Relaxed structures: I-43m Li3NbO4(110) on P63/mmc AgAlO2(10-10)

2 cells of Li3NbO4(110) on 3 of AgAlO2(10-10), with [001] along [1-210]; the film is strained by +3.4% and +3.0% in the plane and −1.3% along its normal. The learned potential PET-MAD placed the film on the substrate, for up to three pairs of terminations. DFT then relaxed up to 6 Å on each side of the interface, with the rest of the substrate held and the rest of the film rigid, and the same atoms of each slab alone.

The interface (48 Ag, 48 Al, 72 Li, 24 Nb and 192 O atoms), relaxed in r2SCAN+rVV10:
384
Lattice="8.6075 0 0 0 12.2236 0 0 0 51.2" pbc="T T F"
Ag 0.002 3.053 6.614
Ag 2.872 3.053 6.614
Ag 5.741 3.053 6.614
O 2.868 0.948 6.795
O 5.737 0.948 6.795
O 8.607 0.948 6.795
O 2.867 5.158 6.795
O 5.737 5.158 6.795
O 8.606 5.158 6.795
Al 1.434 0.211 7.632
Al 4.303 0.211 7.632
Al 7.172 0.211 7.632
Al 1.434 5.895 7.631
Al 4.303 5.895 7.631
Al 7.172 5.895 7.631
O 2.868 7.041 8.334
O 5.737 7.041 8.334
O 8.606 7.041 8.334
Ag 0.001 9.167 8.335
Ag 2.87 9.167 8.335
Ag 5.739 9.167 8.335
O 2.868 11.29 8.335
O 5.737 11.29 8.335
O 8.606 11.29 8.335
Ag 1.435 3.055 9.211
Ag 4.304 3.055 9.211
Ag 7.173 3.055 9.211
O 1.435 0.957 9.32
O 4.304 0.957 9.32
O 7.173 0.957 9.32
O 1.434 5.152 9.32
O 4.304 5.152 9.32
O 7.173 5.152 9.32
Al 0 6.134 10.084
Al 2.869 6.134 10.084
Al 5.738 6.134 10.084
Al 0 12.2 10.085
Al 2.869 12.2 10.085
Al 5.738 12.2 10.085
O 1.435 7.079 10.9
O 4.304 7.079 10.9
O 7.173 7.079 10.9
Ag 1.436 9.167 10.871
Ag 4.305 9.167 10.871
Ag 7.174 9.167 10.871
O 1.434 11.254 10.901
O 4.303 11.254 10.901
O 7.173 11.254 10.901
O 0 0.942 11.742
O 2.869 0.942 11.742
O 5.739 0.942 11.742
Ag 0.001 3.056 11.717
Ag 2.87 3.056 11.717
Ag 5.74 3.056 11.717
O 0 5.169 11.742
O 2.869 5.169 11.742
O 5.738 5.169 11.742
Al 1.435 0 12.563
Al 4.304 0 12.563
Al 7.173 0 12.563
Al 1.435 6.112 12.563
Al 4.304 6.112 12.563
Al 7.173 6.112 12.563
O 0 7.065 13.391
O 2.869 7.065 13.391
O 5.738 7.065 13.391
Ag 0 9.168 13.391
Ag 2.869 9.168 13.391
Ag 5.738 9.168 13.391
O 0 11.27 13.391
O 2.869 11.27 13.391
O 5.738 11.27 13.391
O 1.435 0.954 14.219
O 4.304 0.954 14.219
O 7.173 0.954 14.219
Ag 1.435 3.056 14.219
Ag 4.304 3.056 14.219
Ag 7.173 3.056 14.219
O 1.435 5.158 14.219
O 4.304 5.158 14.219
O 7.173 5.158 14.219
Al 0 0 15.047
Al 2.869 0 15.047
Al 5.738 0 15.047
Al 0 6.112 15.047
Al 2.869 6.112 15.047
Al 5.738 6.112 15.047
O 1.435 7.065 15.876
O 4.304 7.065 15.876
O 7.173 7.065 15.876
Ag 1.435 9.168 15.876
Ag 4.304 9.168 15.876
Ag 7.173 9.168 15.876
O 1.435 11.27 15.876
O 4.304 11.27 15.876
O 7.173 11.27 15.876
O 0 0.954 16.704
O 2.869 0.954 16.704
O 5.738 0.954 16.704
Ag 0 3.056 16.704
Ag 2.869 3.056 16.704
Ag 5.738 3.056 16.704
O 0 5.158 16.704
O 2.869 5.158 16.704
O 5.738 5.158 16.704
Al 1.435 0 17.532
Al 4.304 0 17.532
Al 7.173 0 17.532
Al 1.435 6.112 17.532
Al 4.304 6.112 17.532
Al 7.173 6.112 17.532
O 0 7.065 18.36
O 2.869 7.065 18.36
O 5.738 7.065 18.36
Ag 0 9.168 18.36
Ag 2.869 9.168 18.36
Ag 5.738 9.168 18.36
O 0 11.27 18.36
O 2.869 11.27 18.36
O 5.738 11.27 18.36
O 1.435 0.954 19.189
O 4.304 0.954 19.189
O 7.173 0.954 19.189
Ag 1.435 3.056 19.189
Ag 4.304 3.056 19.189
Ag 7.173 3.056 19.189
O 1.435 5.158 19.189
O 4.304 5.158 19.189
O 7.173 5.158 19.189
Al 0 0 20.017
Al 2.869 0 20.017
Al 5.738 0 20.017
Al 0 6.112 20.017
Al 2.869 6.112 20.017
Al 5.738 6.112 20.017
O 1.452 7.054 20.812
O 4.326 7.066 20.849
O 7.179 7.059 20.838
Ag 1.438 9.168 20.825
Ag 4.303 9.176 20.835
Ag 7.176 9.169 20.822
O 7.158 11.282 20.838
O 1.425 11.28 20.858
O 4.285 11.287 20.861
O 2.832 0.982 21.685
O 5.707 0.978 21.665
O 8.593 0.973 21.672
Ag 0.011 3.059 21.725
Ag 2.867 3.069 21.746
Ag 5.733 3.068 21.723
O 0.01 5.143 21.678
O 2.924 5.156 21.687
O 5.761 5.159 21.72
Al 1.489 6.086 22.444
Al 1.404 0.033 22.518
Al 4.25 0.063 22.519
Al 7.138 0.053 22.467
Al 4.358 6.135 22.543
Al 7.191 6.116 22.51
O 0.081 7.09 23.178
O 2.883 7.109 23.247
O 5.803 7.075 23.329
Ag 0.014 9.185 23.283
Ag 2.847 9.23 23.283
Ag 5.764 9.181 23.271
O 5.699 11.302 23.294
O 8.528 11.281 23.27
O 2.833 11.344 23.363
O 1.504 5.198 24.148
O 7.127 1.011 24.154
O 4.271 1.063 24.208
O 1.316 0.941 24.266
Ag 7.185 3.113 24.26
Ag 4.307 3.152 24.312
O 7.253 5.207 24.349
Ag 1.439 3.076 24.376
O 4.354 5.242 24.366
Al 0.123 6.305 24.801
Al 2.934 6.336 24.929
Al 8.536 12.06 24.93
Al 5.687 12.198 24.886
Al 2.715 12.194 25.11
Al 5.825 6.431 25.189
O 4.269 7.338 25.612
O 7.448 7.297 25.564
Ag 4.288 9.392 25.62
Ag 7.285 9.393 25.713
O 1.287 11.063 25.7
O 4.294 11.484 25.823
O 1.482 6.855 25.942
Ag 1.433 8.982 25.871
O 7.081 11.582 25.933
O 2.289 0.799 26.796
O 5.984 6.192 27.195
O 1.665 3.446 27.285
Li 8.027 6.472 27.267
Li 3.949 0.209 27.388
Li 8.419 3.445 27.467
O 5.923 9.269 27.584
Li 1.542 11.211 27.713
Li 6.802 10.97 27.807
Li 4.131 9.539 28.006
Nb 1.792 1.902 28.254
Nb 5.84 7.623 28.441
O 8.489 1.739 28.46
Li 2.145 4.721 28.597
Li 6.014 4.826 28.586
O 8.055 4.862 28.562
O 8.471 10.649 28.625
O 3.479 11.055 28.596
O 3.903 1.625 28.715
O 8.084 7.635 28.708
O 4.052 4.562 28.787
Li 2.084 7.604 28.784
O 4.005 7.811 28.799
Li 6.541 1.519 28.896
Li 8.523 0.021 29.894
O 1.669 6.088 29.945
Nb 8.405 9.337 29.926
O 5.893 12.212 29.854
O 1.87 0.381 29.961
O 2.029 3.03 30.028
O 6.071 2.986 30.03
Nb 4.181 3.233 30.035
O 6.144 6.286 30.023
Li 8.113 3.069 30.118
Nb 8.39 5.966 30.07
Li 3.905 6.107 30.111
O 1.632 8.961 30.109
Nb 4.015 12.077 30.061
O 6.328 8.956 30.162
Li 3.581 9.053 30.329
O 3.836 1.454 31.387
O 8.425 1.521 31.441
O 8.235 4.641 31.397
O 8.167 7.492 31.395
O 8.294 10.523 31.409
O 3.892 10.754 31.398
Li 6.354 1.457 31.454
O 4.018 4.411 31.516
Li 1.874 7.539 31.478
Li 6.213 10.663 31.472
Li 1.91 4.554 31.592
O 4.1 7.601 31.554
Nb 1.695 1.49 31.687
Li 6.149 4.469 31.696
Nb 5.985 7.622 31.718
Li 1.761 10.5 31.664
O 1.847 0.053 32.897
O 1.846 2.943 32.899
Li 8.241 3.159 32.872
Li 3.933 5.954 32.873
O 6.151 6.165 32.897
O 6.15 9.055 32.899
Li 3.937 9.27 32.872
Li 8.236 12.066 32.873
O 6.154 0.052 33.038
O 6.147 2.946 33.04
O 1.851 6.164 33.038
O 1.844 9.058 33.04
Li 3.937 3.157 33.063
Li 8.237 5.954 33.064
Li 8.241 9.269 33.063
Li 3.934 12.066 33.064
Nb 5.995 1.498 34.233
Nb 1.691 7.61 34.233
Li 1.859 4.478 34.298
Li 6.164 4.634 34.298
Li 6.163 10.589 34.298
Li 1.86 10.745 34.298
Li 2.004 1.503 34.49
O 4.119 1.498 34.45
O 8.161 1.503 34.549
O 8.251 4.439 34.488
O 3.951 4.674 34.487
O 3.857 7.615 34.549
Li 6.307 7.615 34.49
O 8.422 7.609 34.45
O 3.947 10.551 34.488
O 8.254 10.786 34.487
O 1.683 0.005 35.887
O 6.247 0.139 35.887
O 6.259 2.847 35.885
O 1.687 2.996 35.885
Li 3.818 2.996 35.884
Nb 8.415 3.185 35.885
Nb 4.107 5.925 35.888
O 5.987 6.116 35.887
Li 8.123 6.106 35.883
O 1.943 6.251 35.887
O 1.955 8.958 35.885
O 5.991 9.108 35.885
Li 8.122 9.107 35.884
Nb 4.111 9.296 35.885
Nb 8.411 12.037 35.888
Li 3.819 12.218 35.883
O 8.16 1.502 37.221
O 3.856 7.614 37.221
Li 2.005 1.504 37.278
O 4.117 1.501 37.32
O 8.255 4.435 37.287
O 3.95 4.674 37.287
Li 6.309 7.615 37.278
O 8.421 7.613 37.32
O 3.952 10.546 37.287
O 8.254 10.786 37.287
Nb 5.993 1.498 37.537
Li 1.858 4.477 37.47
Li 6.168 4.633 37.469
Nb 1.689 7.61 37.537
Li 6.162 10.589 37.47
Li 1.864 10.745 37.469
O 6.151 0.053 38.732
O 6.15 2.943 38.734
Li 3.937 3.159 38.707
Li 8.236 5.954 38.708
O 1.847 6.165 38.732
O 1.846 9.055 38.734
Li 8.241 9.27 38.707
Li 3.933 12.066 38.708
O 1.851 0.052 38.874
O 1.844 2.946 38.875
Li 8.241 3.157 38.898
Li 3.934 5.954 38.899
O 6.154 6.164 38.874
O 6.147 9.058 38.875
Li 3.937 9.269 38.898
Li 8.237 12.066 38.899
Nb 1.691 1.496 40.073
Li 6.124 4.442 40.083
Nb 5.995 7.607 40.073
Li 1.82 10.554 40.083
Li 1.914 4.552 40.176
Li 6.218 10.664 40.176
Li 6.309 1.468 40.287
O 8.416 1.507 40.27
O 4 4.401 40.265
Li 2.005 7.58 40.287
O 4.112 7.619 40.27
O 8.304 10.513 40.265
O 3.848 1.43 40.383
O 8.215 4.66 40.374
O 8.152 7.542 40.383
O 3.912 10.771 40.374
Li 8.028 3.037 41.594
Li 3.724 9.149 41.594
O 2.017 2.967 41.677
O 6.023 2.952 41.668
Nb 4.152 3.223 41.745
Nb 8.36 5.975 41.712
O 1.719 9.064 41.668
O 6.321 9.079 41.677
Nb 8.456 9.335 41.745
Nb 4.056 12.086 41.712
Li 8.327 0.055 41.766
O 1.86 0.246 41.756
O 1.647 6.087 41.843
Li 4.023 6.166 41.766
O 6.164 6.358 41.756
O 5.951 12.199 41.843
Li 6.464 1.526 42.838
Li 2.16 7.637 42.838
O 4.06 4.558 43.002
O 8.364 10.67 43.002
O 3.863 1.569 43.072
O 8.328 1.779 43.139
Li 2.117 4.576 43.12
O 8.167 7.681 43.072
O 4.024 7.891 43.139
Li 6.421 10.687 43.12
O 8.014 4.879 43.217
O 3.711 10.991 43.217
Li 5.942 5.055 43.285
Li 1.639 11.167 43.285
Nb 1.615 1.756 43.448
Nb 5.919 7.868 43.448
Li 8.37 3.401 44.22
Li 4.066 9.513 44.22
Li 3.672 0.246 44.442
O 1.598 3.295 44.433
Li 7.976 6.358 44.442
O 5.902 9.407 44.433
O 1.873 0.364 44.6
O 6.177 6.475 44.6

The strained slab of I-43m Li3NbO4(110) alone (72 Li, 24 Nb and 96 O atoms), relaxed in r2SCAN+rVV10:
192
Lattice="8.6075 0 0 0 12.2236 0 0 0 30.72" pbc="T T F"
O 1.862 0.344 6.644
O 6.166 6.455 6.645
Li 3.67 0.227 6.774
O 1.611 3.267 6.815
Li 7.974 6.338 6.775
O 5.915 9.378 6.816
Li 8.381 3.38 7.018
Li 4.077 9.492 7.018
Nb 1.615 1.73 7.802
Nb 5.918 7.841 7.803
Li 5.941 5.021 7.945
Li 1.637 11.133 7.943
O 8.024 4.868 8.02
O 3.72 10.981 8.019
O 8.33 1.761 8.107
Li 2.106 4.582 8.102
O 4.025 7.873 8.107
Li 6.41 10.693 8.102
O 3.857 1.553 8.169
O 4.046 4.543 8.239
O 8.162 7.664 8.169
O 8.351 10.655 8.239
Li 6.457 1.511 8.39
Li 2.152 7.624 8.389
O 1.645 6.079 9.411
O 5.948 12.19 9.411
Li 8.333 0.019 9.488
O 1.858 0.229 9.49
Nb 4.143 3.209 9.491
Nb 8.356 5.969 9.529
Li 4.024 6.13 9.489
O 6.163 6.341 9.49
Nb 8.447 9.321 9.491
Nb 4.052 12.08 9.529
O 6.015 2.936 9.568
O 2.015 2.952 9.574
Li 8.024 3.031 9.64
O 1.711 9.047 9.568
Li 3.719 9.142 9.641
O 6.319 9.063 9.574
O 3.849 1.421 10.86
O 8.212 4.654 10.868
O 8.154 7.533 10.861
O 3.908 10.765 10.868
Li 6.308 1.456 10.954
O 8.416 1.502 10.97
O 4.005 4.393 10.972
Li 1.911 4.557 11.05
Li 2.002 7.568 10.954
O 4.112 7.614 10.97
O 8.309 10.505 10.972
Li 6.215 10.67 11.05
Nb 1.688 1.489 11.172
Li 6.116 4.437 11.15
Nb 5.992 7.601 11.172
Li 1.812 10.548 11.15
Li 8.241 3.151 12.347
Li 3.933 5.946 12.348
Li 3.937 9.262 12.347
Li 8.237 12.058 12.348
O 1.847 0.045 12.372
O 1.846 2.935 12.374
O 6.151 6.157 12.372
O 6.15 9.047 12.374
O 6.155 0.045 12.514
O 6.148 2.938 12.515
Li 3.938 3.149 12.538
Li 8.238 5.946 12.539
O 1.851 6.156 12.514
O 1.844 9.05 12.515
Li 8.241 9.261 12.538
Li 3.934 12.058 12.539
Nb 5.995 1.49 13.708
Nb 1.691 7.602 13.708
Li 1.859 4.47 13.773
Li 6.164 4.626 13.774
Li 6.163 10.581 13.773
Li 1.86 10.738 13.774
O 4.119 1.49 13.925
O 8.422 7.601 13.925
Li 2.004 1.495 13.966
O 8.161 1.495 14.024
O 8.251 4.431 13.963
O 3.951 4.666 13.962
O 3.857 7.607 14.024
Li 6.308 7.607 13.966
O 3.947 10.543 13.963
O 8.255 10.778 13.962
O 6.247 0.131 15.362
O 6.259 2.839 15.36
O 1.687 2.988 15.36
Li 3.818 2.988 15.359
Nb 8.415 3.177 15.36
Nb 4.107 5.917 15.363
O 5.987 6.108 15.362
Li 8.123 6.099 15.358
O 1.943 6.243 15.362
O 1.956 8.95 15.36
O 5.991 9.1 15.36
Li 8.122 9.1 15.359
Nb 4.111 9.289 15.36
Nb 8.411 12.029 15.363
O 1.683 12.22 15.362
Li 3.82 12.21 15.358
O 8.16 1.494 16.696
O 3.857 7.606 16.696
Li 2.006 1.496 16.753
O 4.117 1.493 16.795
O 8.256 4.427 16.762
O 3.95 4.666 16.762
Li 6.309 7.607 16.753
O 8.421 7.605 16.795
O 3.952 10.539 16.762
O 8.254 10.778 16.762
Li 1.858 4.47 16.945
Li 6.168 4.625 16.944
Li 6.162 10.581 16.945
Li 1.864 10.737 16.944
Nb 5.993 1.49 17.012
Nb 1.69 7.602 17.012
O 6.151 0.045 18.207
O 6.15 2.935 18.209
Li 3.937 3.151 18.182
Li 8.237 5.946 18.183
O 1.847 6.157 18.207
O 1.846 9.047 18.209
Li 8.241 9.262 18.182
Li 3.933 12.058 18.183
O 1.851 0.045 18.349
O 6.155 6.156 18.349
O 1.844 2.938 18.35
Li 8.241 3.149 18.373
Li 3.934 5.946 18.374
O 6.148 9.05 18.35
Li 3.938 9.261 18.373
Li 8.238 12.058 18.374
Nb 1.691 1.488 19.548
Nb 5.995 7.599 19.548
Li 6.124 4.434 19.558
Li 1.82 10.546 19.558
O 8.416 1.499 19.745
O 4 4.394 19.74
Li 1.914 4.544 19.651
O 4.112 7.611 19.745
O 8.304 10.505 19.74
Li 6.218 10.656 19.651
Li 6.309 1.46 19.762
O 8.216 4.652 19.849
Li 2.005 7.572 19.762
O 3.912 10.764 19.849
O 3.849 1.422 19.858
O 8.152 7.534 19.858
O 6.023 2.944 21.143
Li 8.028 3.029 21.069
O 1.719 9.056 21.143
Li 3.725 9.141 21.069
Li 8.327 0.047 21.241
O 1.86 0.239 21.231
O 2.018 2.959 21.152
Nb 4.153 3.215 21.221
Nb 8.36 5.967 21.187
Li 4.024 6.159 21.241
O 6.164 6.35 21.231
O 6.321 9.071 21.152
Nb 8.456 9.327 21.221
Nb 4.056 12.079 21.187
O 1.647 6.079 21.318
O 5.951 12.191 21.318
Li 6.464 1.518 22.314
Li 2.16 7.629 22.314
O 3.864 1.562 22.547
O 4.061 4.55 22.477
O 8.167 7.673 22.547
O 8.364 10.662 22.477
O 8.328 1.771 22.614
Li 2.117 4.568 22.595
O 4.024 7.883 22.614
Li 6.421 10.68 22.595
O 8.015 4.871 22.693
O 3.711 10.983 22.693
Li 5.943 5.048 22.76
Li 1.639 11.159 22.76
Nb 1.616 1.748 22.923
Nb 5.92 7.86 22.923
Li 8.37 3.393 23.695
Li 4.066 9.505 23.695
Li 3.672 0.238 23.917
O 1.598 3.287 23.908
Li 7.976 6.35 23.917
O 5.902 9.399 23.908
O 1.873 0.356 24.075
O 6.177 6.468 24.075

The interface (48 Ag, 48 Al, 72 Li, 24 Nb and 192 O atoms), relaxed in r2SCAN+rVV10:
384
Lattice="8.6075 0 0 0 12.2236 0 0 0 51.84" pbc="T T F"
Ag 0.002 3.053 6.688
Ag 2.872 3.053 6.688
Ag 5.741 3.053 6.688
O 2.868 0.948 6.869
O 5.737 0.948 6.869
O 8.607 0.948 6.869
O 2.867 5.158 6.869
O 5.737 5.158 6.869
O 8.606 5.158 6.869
Al 1.434 0.211 7.706
Al 4.303 0.211 7.706
Al 7.172 0.211 7.706
Al 1.434 5.895 7.705
Al 4.303 5.895 7.705
Al 7.172 5.895 7.705
O 2.868 7.041 8.408
O 5.737 7.041 8.408
O 8.606 7.041 8.408
Ag 0.001 9.167 8.409
Ag 2.87 9.167 8.409
Ag 5.739 9.167 8.409
O 2.868 11.29 8.409
O 5.737 11.29 8.409
O 8.606 11.29 8.409
Ag 1.435 3.055 9.286
Ag 4.304 3.055 9.286
Ag 7.173 3.055 9.286
O 1.435 0.957 9.394
O 4.304 0.957 9.394
O 7.173 0.957 9.394
O 1.434 5.152 9.394
O 4.304 5.152 9.394
O 7.173 5.152 9.394
Al 0 6.134 10.158
Al 2.869 6.134 10.158
Al 5.738 6.134 10.158
Al 0 12.2 10.159
Al 2.869 12.2 10.159
Al 5.738 12.2 10.159
Ag 1.436 9.167 10.945
Ag 4.305 9.167 10.945
Ag 7.174 9.167 10.945
O 1.435 7.079 10.974
O 4.304 7.079 10.974
O 7.173 7.079 10.974
O 1.434 11.254 10.975
O 4.303 11.254 10.975
O 7.173 11.254 10.975
O 0 0.942 11.816
O 2.869 0.942 11.816
O 5.739 0.942 11.816
Ag 0.001 3.056 11.791
Ag 2.87 3.056 11.791
Ag 5.74 3.056 11.791
O 0 5.169 11.816
O 2.869 5.169 11.816
O 5.738 5.169 11.816
Al 1.435 0 12.637
Al 4.304 0 12.637
Al 7.173 0 12.637
Al 1.435 6.112 12.637
Al 4.304 6.112 12.637
Al 7.173 6.112 12.637
O 0 7.065 13.465
O 2.869 7.065 13.465
O 5.738 7.065 13.465
Ag 0 9.168 13.465
Ag 2.869 9.168 13.465
Ag 5.738 9.168 13.465
O 0 11.27 13.465
O 2.869 11.27 13.465
O 5.738 11.27 13.465
O 1.435 0.954 14.293
O 4.304 0.954 14.293
O 7.173 0.954 14.293
Ag 1.435 3.056 14.293
Ag 4.304 3.056 14.293
Ag 7.173 3.056 14.293
O 1.435 5.158 14.293
O 4.304 5.158 14.293
O 7.173 5.158 14.293
Al 0 0 15.121
Al 2.869 0 15.121
Al 5.738 0 15.121
Al 0 6.112 15.121
Al 2.869 6.112 15.121
Al 5.738 6.112 15.121
O 1.435 7.065 15.95
O 4.304 7.065 15.95
O 7.173 7.065 15.95
Ag 1.435 9.168 15.95
Ag 4.304 9.168 15.95
Ag 7.173 9.168 15.95
O 1.435 11.27 15.95
O 4.304 11.27 15.95
O 7.173 11.27 15.95
O 0 0.954 16.778
O 2.869 0.954 16.778
O 5.738 0.954 16.778
Ag 0 3.056 16.778
Ag 2.869 3.056 16.778
Ag 5.738 3.056 16.778
O 0 5.158 16.778
O 2.869 5.158 16.778
O 5.738 5.158 16.778
Al 1.435 0 17.606
Al 4.304 0 17.606
Al 7.173 0 17.606
Al 1.435 6.112 17.606
Al 4.304 6.112 17.606
Al 7.173 6.112 17.606
O 0 7.065 18.434
O 2.869 7.065 18.434
O 5.738 7.065 18.434
Ag 0 9.168 18.434
Ag 2.869 9.168 18.434
Ag 5.738 9.168 18.434
O 0 11.27 18.434
O 2.869 11.27 18.434
O 5.738 11.27 18.434
O 1.435 0.954 19.263
O 4.304 0.954 19.263
O 7.173 0.954 19.263
Ag 1.435 3.056 19.263
Ag 4.304 3.056 19.263
Ag 7.173 3.056 19.263
O 1.435 5.158 19.263
O 4.304 5.158 19.263
O 7.173 5.158 19.263
Al 0 0 20.091
Al 2.869 0 20.091
Al 5.738 0 20.091
Al 0 6.112 20.091
Al 2.869 6.112 20.091
Al 5.738 6.112 20.091
O 1.439 7.057 20.908
O 4.304 7.058 20.913
O 7.172 7.064 20.912
Ag 1.433 9.167 20.946
Ag 4.304 9.168 20.943
Ag 7.174 9.175 20.941
O 1.438 11.281 20.925
O 4.302 11.281 20.936
O 7.169 11.288 20.922
O 0.012 0.982 21.741
O 5.721 0.974 21.749
O 2.869 0.973 21.768
Ag 0.011 3.068 21.797
Ag 2.863 3.064 21.812
Ag 5.735 3.067 21.787
O 2.871 5.154 21.761
O 5.748 5.157 21.77
O 8.601 5.153 21.765
Al 7.165 0.062 22.545
Al 1.44 0.032 22.562
Al 4.298 0.037 22.588
Al 1.44 6.101 22.559
Al 4.306 6.1 22.571
Al 7.175 6.123 22.57
O 0.024 7.099 23.3
O 5.72 7.099 23.335
O 8.589 11.3 23.332
O 2.875 7.091 23.352
O 2.869 11.293 23.39
O 5.748 11.299 23.395
Ag 2.873 9.189 23.455
Ag 5.75 9.198 23.463
Ag 8.594 9.198 23.471
O 7.169 1.029 24.205
O 1.435 0.966 24.346
O 4.299 0.981 24.345
Ag 7.178 3.127 24.315
O 1.429 5.206 24.3
O 4.31 5.192 24.297
Ag 1.439 3.093 24.436
Ag 4.303 3.091 24.354
O 7.179 5.228 24.382
Al 8.601 12.13 24.945
Al 2.859 6.277 25.005
Al 0.013 6.401 24.995
Al 5.765 6.389 25.034
Al 5.749 12.139 25.027
Al 2.832 12.065 25.076
O 7.21 7.292 25.641
O 1.358 11.225 25.816
O 1.458 7.048 25.892
O 4.27 6.978 25.932
O 4.303 11.339 25.901
Ag 1.429 9.138 26.017
Ag 4.324 9.129 26.021
O 7.224 11.621 25.998
Ag 7.21 9.376 26.074
Li 0.226 11.817 27.566
Li 4.523 11.087 27.73
O 1.786 0.737 27.831
O 1.751 3.739 27.769
Li 4.244 6.594 27.925
O 6.102 6.807 28.032
O 5.97 9.877 27.952
Li 8.55 4.004 28.139
Nb 1.797 2.248 28.861
Nb 6.027 8.322 29.025
O 8.496 2.384 29.224
Li 1.931 5.157 29.24
O 3.943 5.256 29.285
O 8.321 5.385 29.343
O 4.131 8.242 29.265
O 8.351 11.302 29.299
O 3.862 2.268 29.35
Li 6.274 5.464 29.389
O 8.198 8.373 29.387
Li 6.356 11.252 29.4
O 3.956 11.536 29.369
Li 1.984 11.614 29.377
Li 6.617 2.269 29.535
Li 2.238 8.362 29.478
Li 8.389 0.739 30.613
O 6.087 0.767 30.588
O 6.045 3.777 30.572
Nb 4.144 3.966 30.605
Nb 8.503 6.71 30.646
O 1.781 6.883 30.62
O 1.806 9.865 30.617
Li 3.952 9.926 30.642
Nb 4.191 0.628 30.675
O 1.986 0.897 30.671
O 2.011 3.666 30.662
Li 8.376 3.818 30.717
Li 3.905 6.825 30.704
O 6.328 6.994 30.726
O 6.319 9.758 30.698
Nb 8.523 10.02 30.664
O 3.931 2.275 31.998
O 8.259 8.389 32.022
Li 6.431 2.301 32.081
O 8.513 2.289 32.105
O 4.039 5.188 32.057
O 8.362 5.484 32.089
Li 2.127 8.389 32.094
O 4.204 8.394 32.122
O 8.364 11.287 32.066
O 4.051 11.614 32.095
Nb 1.785 2.284 32.312
Li 6.234 5.284 32.25
Li 1.941 5.395 32.263
Nb 6.08 8.397 32.331
Li 1.944 11.399 32.277
Li 6.269 11.508 32.261
Li 8.329 0.629 33.495
O 1.94 0.84 33.52
O 1.938 3.73 33.521
Li 8.333 3.945 33.494
Li 4.025 6.741 33.495
O 6.243 6.952 33.52
O 6.242 9.842 33.521
Li 4.029 10.057 33.494
Li 4.026 0.629 33.686
O 6.247 0.84 33.661
O 6.24 3.733 33.663
Li 4.03 3.944 33.685
Li 8.33 6.741 33.686
O 1.943 6.951 33.661
O 1.936 9.845 33.663
Li 8.334 10.056 33.685
Nb 6.087 2.285 34.856
Li 1.951 5.264 34.921
Li 6.256 5.421 34.921
Nb 1.784 8.397 34.856
Li 6.255 11.376 34.921
Li 1.952 11.533 34.921
Li 2.096 2.29 35.113
O 4.211 2.284 35.073
O 8.343 5.226 35.11
O 4.043 5.461 35.11
Li 6.4 8.402 35.113
O 8.515 8.396 35.073
O 4.039 11.338 35.11
O 8.347 11.573 35.11
O 8.253 2.29 35.171
O 3.949 8.402 35.171
Nb 8.503 0.6 36.51
O 1.775 0.791 36.509
Li 3.912 0.782 36.506
O 6.339 0.926 36.51
O 6.352 3.634 36.508
O 1.78 3.783 36.508
Li 3.911 3.783 36.506
Nb 8.507 3.972 36.507
Nb 4.199 6.712 36.51
O 6.079 6.903 36.509
Li 8.216 6.894 36.506
O 2.035 7.038 36.51
O 2.048 9.745 36.508
O 6.083 9.895 36.508
Li 8.214 9.894 36.506
Nb 4.203 10.084 36.507
O 8.253 2.289 37.844
O 3.949 8.401 37.844
Li 2.098 2.291 37.901
O 4.209 2.288 37.942
O 8.348 5.222 37.909
O 4.042 5.461 37.909
Li 6.402 8.402 37.901
O 8.513 8.4 37.942
O 4.044 11.334 37.909
O 8.346 11.573 37.909
Li 1.95 5.264 38.092
Li 6.26 5.42 38.091
Li 6.254 11.376 38.092
Li 1.957 11.532 38.091
Nb 6.085 2.285 38.159
Nb 1.782 8.397 38.159
Li 4.025 0.629 39.331
Li 4.029 3.945 39.33
Li 8.329 6.741 39.331
Li 8.333 10.057 39.33
O 6.243 0.84 39.355
O 6.242 3.73 39.356
O 1.94 6.952 39.355
O 1.938 9.842 39.356
Li 8.33 0.629 39.521
O 1.943 0.84 39.496
O 1.936 3.733 39.498
Li 8.334 3.944 39.52
Li 4.026 6.741 39.521
O 6.247 6.951 39.496
O 6.24 9.845 39.498
Li 4.03 10.056 39.52
Nb 1.795 2.285 40.698
Li 6.255 5.285 40.737
Li 1.946 5.399 40.734
Nb 6.099 8.397 40.698
Li 1.951 11.397 40.737
Li 6.25 11.511 40.734
Li 6.381 2.286 40.916
O 8.516 2.283 40.92
O 4.054 5.199 40.916
O 8.363 5.483 40.916
Li 2.077 8.398 40.916
O 4.212 8.395 40.92
O 8.358 11.311 40.916
O 4.059 11.595 40.916
O 3.946 2.286 41.001
O 8.25 8.398 41.001
Li 8.298 0.773 42.294
O 2.033 0.899 42.331
O 2.031 3.667 42.331
Li 8.304 3.793 42.299
Li 3.994 6.885 42.294
O 6.336 7.011 42.331
O 6.335 9.779 42.331
Li 4 9.905 42.299
Nb 4.184 0.591 42.354
O 6.077 0.78 42.403
O 6.076 3.791 42.403
Nb 4.182 3.977 42.351
Nb 8.487 6.703 42.354
O 1.774 6.892 42.403
O 1.773 9.902 42.403
Nb 8.486 10.089 42.351
Li 6.572 2.284 43.463
Li 2.268 8.396 43.463
O 3.907 2.283 43.644
O 8.21 8.395 43.644
Li 1.959 5.147 43.69
O 3.988 5.298 43.658
O 8.297 5.378 43.657
Li 6.26 5.529 43.689
Li 6.263 11.258 43.69
O 8.292 11.409 43.658
O 3.993 11.49 43.657
Li 1.956 11.641 43.689
O 8.464 2.284 43.877
O 4.16 8.396 43.877
Nb 1.883 2.281 44.126
Nb 6.186 8.393 44.126
Li 8.566 0.554 44.882
Li 8.568 4.008 44.883
Li 4.263 6.666 44.882
Li 4.264 10.12 44.883
O 1.772 0.763 45.13
O 1.776 3.798 45.13
O 6.076 6.875 45.13
O 6.08 9.91 45.13
